Relaxed structures: P63mc CdBr2(0001) [4H polytype] on I4/mcm TlInSe2(110)

3 cells of CdBr2(0001) on 1 of TlInSe2(110), with [01-10] along [1-1-1]; the film is strained by −0.7% and −4.7% in the plane and +3.0% along its normal. The learned potential PET-MAD placed the film on the substrate, for up to three pairs of terminations. DFT then relaxed up to 6 Å on each side of the interface, with the rest of the substrate held and the rest of the film rigid, and the same atoms of each slab alone.

The interface (24 Br, 12 Cd, 8 In, 16 Se and 8 Tl atoms), relaxed in r2SCAN+rVV10:
68
Lattice="6.6595 0 0 -3.1199 5.8835 0 0 0 61.44" pbc="T T F"
Tl 2.641 4.356 6.875
Se 4.222 1.463 7.387
In 3.251 0.064 9.356
In -1.492 2.87 9.361
Se 1.039 3.466 9.399
Se -2.399 5.348 9.383
Se 4.211 1.464 11.357
Tl 0.885 1.471 12.252
Tl 2.655 4.413 12.252
Se -0.675 4.413 13.124
In 3.33 0 15.105
Se 5.913 0.449 15.105
Se 2.517 2.492 15.105
In -1.56 2.942 15.105
Se -0.675 4.413 17.087
Tl 0.885 1.471 17.959
Tl 2.655 4.413 17.959
Se 4.215 1.471 18.83
In 3.33 0 20.812
In -1.56 2.942 20.812
Se 1.023 3.391 20.812
Se -2.373 5.434 20.812
Se 4.215 1.471 22.794
Tl 0.885 1.471 23.665
Tl 2.655 4.413 23.665
Se -0.693 4.401 24.543
Se 5.914 0.506 26.496
In 5.026 2.995 26.55
In 0.252 5.818 26.534
Se 2.485 2.416 26.559
Se -0.665 4.403 28.518
Tl 0.836 1.321 29.008
Br 2.969 1.015 32.015
Br 3.093 4.94 31.998
Br -0.314 2.979 32.051
Cd 1.931 2.993 33.633
Cd -1.347 4.957 33.638
Cd 5.187 1.021 33.651
Br 0.759 1.041 35.258
Br 4.145 3.007 35.258
Br 0.892 4.966 35.253
Br 3.012 1.094 38.444
Br -0.248 3.056 38.444
Br 3.151 5.017 38.444
Cd 0.786 1.086 40.067
Cd 4.185 3.047 40.067
Cd 0.926 5.008 40.067
Br 5.222 1.08 41.694
Br 1.962 3.041 41.694
Br -1.298 5.003 41.694
Br 2.994 1.075 44.94
Br -0.266 3.036 44.94
Br 3.134 4.997 44.94
Cd 5.219 1.083 46.562
Cd 1.96 3.044 46.562
Cd -1.3 5.005 46.562
Br 0.782 1.09 48.184
Br 4.182 3.051 48.184
Br 0.922 5.012 48.184
Br 3.056 1.167 51.347
Br -0.204 3.128 51.347
Br 3.196 5.089 51.347
Cd 0.829 1.156 52.962
Cd 4.228 3.117 52.962
Cd 0.968 5.078 52.962
Br 5.26 1.144 54.58
Br 2 3.105 54.58
Br -1.259 5.066 54.58

The strained slab of P63mc CdBr2(0001) [4H polytype] alone (24 Br and 12 Cd atoms), relaxed in r2SCAN+rVV10:
36
Lattice="6.6595 0 0 -3.1199 5.8835 0 0 0 35.84" pbc="T T F"
Br 2.956 0.981 6.646
Br -0.303 2.942 6.644
Br 3.099 4.904 6.645
Cd 5.184 0.991 8.264
Cd 1.924 2.954 8.262
Cd -1.335 4.914 8.264
Br 0.753 1.003 9.874
Br 4.151 2.965 9.875
Br 0.891 4.924 9.877
Br 3.01 1.07 13.06
Br -0.25 3.031 13.06
Br 3.15 4.992 13.06
Cd 0.784 1.062 14.683
Cd 4.184 3.023 14.683
Cd 0.924 4.984 14.683
Br 5.22 1.056 16.311
Br 1.96 3.017 16.311
Br -1.299 4.978 16.311
Br 2.993 1.051 19.557
Br -0.267 3.012 19.557
Br 3.132 4.973 19.557
Cd 5.218 1.058 21.178
Cd 1.958 3.02 21.178
Cd -1.302 4.981 21.178
Br 0.781 1.066 22.801
Br 4.181 3.027 22.801
Br 0.921 4.988 22.801
Br 3.054 1.142 25.964
Br -0.206 3.103 25.964
Br 3.194 5.064 25.964
Cd 0.827 1.131 27.579
Cd 4.227 3.093 27.579
Cd 0.967 5.054 27.579
Br 5.258 1.119 29.196
Br 1.999 3.081 29.196
Br -1.261 5.042 29.196
